Relaxed structures from a DFT study of the gas-phase ligand exchange MoOCl4 + BH3 → MoH(O)Cl3 + BH2Cl

They can include metastable forms and fragments. Learned potentials proposed many of the starting structures.

An intermediate (1 B, 4 Cl, 3 H, 1 Mo and 1 O atoms, singlet), relaxed in ωB97X-D3(BJ):
10
pbc="F F F"
Mo 0.508 0.954 0.373
Cl 2.204 -0.543 0.43
Cl -0.113 -0.396 -1.847
Cl 1.417 2.469 -0.991
Cl -1.657 1.596 0.221
O 0.741 1.52 1.89
B -0.728 -1.353 -0.372
H -0.371 -0.592 0.719
H -0.084 -2.335 -0.156
H -1.917 -1.32 -0.266
